Relaxed surfaces of Li2Tl2GeTe4 (Fmm2)

Miller indices refer to the conventional cell with roughly a = 12.1 Å, b = 11.9 Å, c = 7.2 Å. A slab's termination, or an adsorbate's site, needn't be the most stable one. Unless it was free, the lattice is the bulk crystal's, which may come from another functional.

A (010) slab (3 Ge, 6 Li, 12 Te and 6 Tl atoms), relaxed in r2SCAN:
27
Lattice="7.1095 0 0 -3.3992 6.2442 0 0 0 32.6702" pbc="T T F"
Tl 4.914 2.445 7.619
Te 2.877 5.072 8.183
Li -2.105 5.471 9.984
Te 3.15 1.271 10.122
Ge 2.156 3.679 10.246
Li 5.875 0.693 10.315
Te -0.424 3.307 10.381
Te 3.079 5.061 12.254
Tl -0.307 5.413 13.242
Tl 4.921 2.233 13.339
Te 1.165 1.968 14.303
Te 4.855 0.226 16.335
Ge 0.33 0.552 16.335
Li 3.113 2.383 16.335
Li 0.6 3.87 16.335
Te -2.105 4.375 16.335
Te 1.165 1.968 18.367
Tl 4.921 2.233 19.331
Tl -0.307 5.413 19.428
Te 3.079 5.061 20.416
Te -0.424 3.307 22.289
Li 5.875 0.693 22.355
Ge 2.156 3.679 22.424
Te 3.15 1.271 22.548
Li -2.105 5.471 22.686
Te 2.877 5.072 24.487
Tl 4.914 2.445 25.051

A (010) slab (3 Ge, 6 Li, 12 Te and 6 Tl atoms), relaxed in r2SCAN with the first 12 atoms held:
27
Lattice="7.1095 0 0 -3.3992 6.2442 0 0 0 31.6568" pbc="T T F"
Te 3.021 5.084 12.277
Tl 4.911 2.282 13.29
Tl -0.343 5.404 13.29
Te 1.166 1.962 14.303
Te 4.849 0.23 16.335
Ge 0.326 0.549 16.335
Li 3.11 2.378 16.335
Li 0.601 3.868 16.335
Te -2.116 4.369 16.335
Te 1.166 1.962 18.367
Tl 4.911 2.282 19.38
Tl -0.343 5.404 19.38
Tl 4.803 2.374 7.447
Tl -0.211 5.354 7.447
Te 3.075 5.175 8.099
Te 3.163 1.197 9.993
Te -0.461 3.351 9.993
Ge 2.202 3.705 10.17
Li 5.852 0.721 10.313
Li -2.165 5.485 10.313
Te 3.038 5.113 20.325
Te 3.089 1.148 22.111
Te -0.469 3.262 22.111
Ge 2.117 3.563 22.212
Li 5.755 0.706 22.693
Li -2.131 5.392 22.693
Te 2.825 4.754 24.353

A (120) slab (4 Ge, 8 Li, 16 Te and 8 Tl atoms), relaxed in r2SCAN with the first 12 atoms held:
36
Lattice="7.2633 0 0 -3.6317 13.6569 0 0 0 26.2134" pbc="T T F"
Li 3.631 4.165 11.093
Ge -0.639 5.471 11.744
Li 3.631 6.776 12.395
Te 0.957 7.315 12.663
Te 1.35 11.847 12.651
Tl 2.793 1.377 13.107
Tl 6.424 1.377 13.107
Te 4.981 4.565 13.562
Te 4.588 9.096 13.55
Li -0.001 9.635 13.819
Ge 2.993 10.941 14.469
Li -0.001 12.247 15.12
Te 1.446 0.798 7.127
Tl 2.735 3.714 7.938
Te 0.752 11.484 8.187
Li 3.229 12.692 8.268
Ge -0.679 13.475 8.995
Li 0.016 1.549 9.454
Te 4.526 1.735 9.886
Te 4.999 6.313 9.926
Tl -0.976 9.58 10.55
Tl 2.745 9.94 10.459
Te -2.488 12.775 10.761
Te 0.988 3.592 10.942
Te 1.454 3.66 15.218
Te -2.702 12.78 15.42
Tl 2.757 6.892 15.626
Tl -0.772 6.095 15.945
Te 4.635 1.008 16.242
Te 1.382 10.057 16.29
Li 0.062 1.609 16.4
Ge 2.961 2.806 17.176
Te 4.326 4.78 18.151
Tl 2.856 12.583 18.194
Li -0.78 3.318 18.802
Te 1.369 1.687 18.898

A (110) slab (3 Ge, 6 Li, 12 Te and 6 Tl atoms), relaxed in r2SCAN:
27
Lattice="7.2633 0 0 0 8.6281 0 0 0 25.9375" pbc="T T F"
Te 1.515 1.451 7.112
Te 4.463 6.916 7.169
Li 6.963 8.033 7.529
Ge 3.036 8.566 8.563
Tl 2.717 4.183 8.782
Tl 6.432 4.827 8.801
Li 0.109 1.287 9.566
Te 4.634 1.435 10.029
Te 1.258 7.31 10.031
Te 5.017 5.76 11.514
Te 1.018 2.847 11.59
Li 3.706 3.28 11.902
Tl 2.786 0.046 12.969
Tl 6.416 0.046 12.969
Ge 6.693 4.36 12.969
Li 3.706 5.44 14.036
Te 1.018 5.874 14.348
Te 5.017 2.961 14.423
Te 1.258 1.411 15.906
Te 4.634 7.286 15.908
Li 0.109 7.434 16.372
Tl 6.432 3.894 17.136
Tl 2.717 4.538 17.156
Ge 3.036 0.155 17.375
Li 6.963 0.687 18.408
Te 4.463 1.805 18.768
Te 1.515 7.27 18.826

A (100) slab (3 Ge, 6 Li, 12 Te and 6 Tl atoms), relaxed in r2SCAN:
27
Lattice="7.0907 0 0 -3.3706 6.2383 0 0 0 32.7357" pbc="T T F"
Tl 4.351 0.792 7.843
Te 2.153 3.814 7.982
Li 4.279 4.463 9.583
Ge 1.383 2.696 10.134
Te 2.33 0.256 10.35
Te -1.192 2.351 10.374
Li 6.94 0.236 11.746
Te 2.33 4.071 12.177
Tl 3.971 1.033 13.321
Tl -1.176 4.153 13.354
Te 0.459 1.028 14.304
Li 1.863 3.338 14.867
Te 4.274 3.449 16.368
Te 0.788 5.497 16.368
Ge 3.366 5.901 16.368
Li 1.863 3.338 17.869
Te 0.459 1.028 18.432
Tl 3.971 1.033 19.414
Tl -1.176 4.153 19.382
Te 2.33 4.071 20.559
Li 6.94 0.236 20.989
Te 2.33 0.256 22.386
Te -1.192 2.351 22.362
Ge 1.383 2.696 22.601
Li 4.279 4.463 23.152
Te 2.153 3.814 24.754
Tl 4.351 0.792 24.892
